Relaxed structures: Fm-3m Ag(111) on Fm-3m Na2O(111)

7 cells of Ag(111) on 4 of Na2O(111), with [3-1-2] along [10-1]; the film is strained by +1.1% and +1.1% in the plane and −0.7% along its normal. The learned potential PET-MAD placed the film on the substrate, for up to three pairs of terminations. DFT then relaxed up to 6 Å on each side of the interface, with the rest of the substrate held and the rest of the film rigid, and the same atoms of each slab alone.

The interface (Ag35Na48O24), relaxed in r2SCAN+rVV10:
107
Lattice="7.723 0 0 -3.8615 6.6883 0 0 0 43.2" pbc="T T F"
Na -1.925 3.339 6.875
Na 1.936 3.339 6.875
Na -3.856 6.683 6.875
Na 0.006 6.683 6.875
O 1.936 1.113 7.697
O 5.797 1.113 7.697
O 0.005 4.457 7.697
O 3.867 4.457 7.697
Na 0.006 2.228 8.504
Na 3.868 2.228 8.504
Na -1.925 5.572 8.504
Na 1.937 5.572 8.504
Na 1.931 1.112 10.081
Na 5.792 1.112 10.081
Na 0 4.456 10.081
Na 3.861 4.456 10.081
O 0.003 2.228 10.86
O 3.865 2.228 10.86
O -1.928 5.572 10.86
O 1.934 5.572 10.86
Na 0 0 11.648
Na 3.862 0 11.648
Na -1.931 3.344 11.648
Na 1.931 3.344 11.648
Na 0 2.229 13.224
Na 3.861 2.229 13.224
Na -1.931 5.574 13.224
Na 1.931 5.574 13.224
O 0 0 14.012
O 3.862 0 14.012
O -1.931 3.344 14.012
O 1.931 3.344 14.012
Na 1.931 1.115 14.801
Na 5.792 1.115 14.801
Na 0 4.459 14.801
Na 3.862 4.459 14.801
Na 0 0 16.377
Na 3.862 0 16.377
Na -1.931 3.344 16.377
Na 1.931 3.344 16.377
O 1.931 1.115 17.165
O 5.792 1.115 17.165
O 0 4.459 17.165
O 3.862 4.459 17.165
Na 0 2.229 17.953
Na 3.861 2.229 17.953
Na -1.931 5.574 17.953
Na 1.931 5.574 17.953
Na 1.929 1.115 19.53
Na 5.789 1.115 19.532
Na -0.003 4.46 19.532
Na 3.859 4.459 19.532
O -0.003 2.229 20.322
O 3.857 2.231 20.323
O -1.933 5.576 20.322
O 1.927 5.574 20.325
Na 0 0 21.101
Na 3.857 0.006 21.103
Na 1.924 3.341 21.102
Na 5.789 3.345 21.099
Na -0.013 2.23 22.707
Na 3.856 2.24 22.712
Na -1.931 5.573 22.707
Na 1.923 5.576 22.698
O 5.786 3.348 23.442
O 3.856 0.007 23.457
O 7.719 0 23.455
O 1.919 3.346 23.458
Na 1.922 1.117 24.303
Na 5.774 1.105 24.305
Na 0.009 4.456 24.307
Na 3.852 4.481 24.305
Ag 3.58 0.781 26.953
Ag 1.363 2.751 26.951
Ag 1.901 5.586 26.99
Ag -3.098 6.536 26.952
Ag 6.347 1.792 27.078
Ag 4.114 3.632 27.079
Ag -0.898 4.645 27.073
Ag 6.871 0.162 29.338
Ag 1.899 1.127 29.288
Ag 2.441 3.992 29.339
Ag 0.249 5.913 29.337
Ag 4.654 2.063 29.355
Ag -0.288 3.044 29.353
Ag -2.526 4.962 29.352
Ag 5.207 0.479 31.655
Ag 0.243 1.435 31.655
Ag 3.001 2.39 31.655
Ag 5.759 3.345 31.655
Ag 0.794 4.301 31.655
Ag 3.552 5.256 31.655
Ag -1.412 6.212 31.655
Ag 3.556 0.797 33.985
Ag 6.314 1.752 33.985
Ag 1.35 2.708 33.985
Ag 4.108 3.663 33.985
Ag -0.857 4.619 33.985
Ag 1.901 5.574 33.985
Ag -3.063 6.53 33.985
Ag 6.864 0.161 36.322
Ag 1.899 1.117 36.322
Ag 4.657 2.072 36.322
Ag -0.307 3.028 36.322
Ag 2.451 3.983 36.322
Ag -2.514 4.939 36.322
Ag 0.244 5.894 36.322

The strained slab of Fm-3m Ag(111) alone (Ag35), relaxed in r2SCAN+rVV10:
35
Lattice="7.723 0 0 -3.8615 6.6883 0 0 0 22.4" pbc="T T F"
Ag 3.555 0.806 6.539
Ag 6.316 1.764 6.536
Ag 1.35 2.721 6.538
Ag 4.106 3.672 6.537
Ag -0.861 4.632 6.536
Ag 1.901 5.586 6.538
Ag -3.067 6.541 6.54
Ag 6.866 0.171 8.874
Ag 1.899 1.127 8.871
Ag 4.657 2.083 8.874
Ag -0.306 3.039 8.874
Ag 2.451 3.994 8.875
Ag -2.513 4.951 8.874
Ag 0.246 5.906 8.874
Ag 5.207 0.49 11.196
Ag 0.243 1.446 11.196
Ag 3.001 2.401 11.196
Ag 5.759 3.357 11.196
Ag 0.794 4.312 11.196
Ag 3.552 5.268 11.196
Ag -1.412 6.223 11.196
Ag 3.556 0.808 13.526
Ag 6.314 1.764 13.526
Ag 1.35 2.719 13.526
Ag 4.108 3.675 13.526
Ag -0.857 4.63 13.526
Ag 1.901 5.586 13.526
Ag -3.063 6.541 13.526
Ag 6.864 0.173 15.864
Ag 1.899 1.128 15.864
Ag 4.657 2.084 15.864
Ag -0.307 3.039 15.864
Ag 2.451 3.995 15.864
Ag -2.514 4.95 15.864
Ag 0.244 5.905 15.864
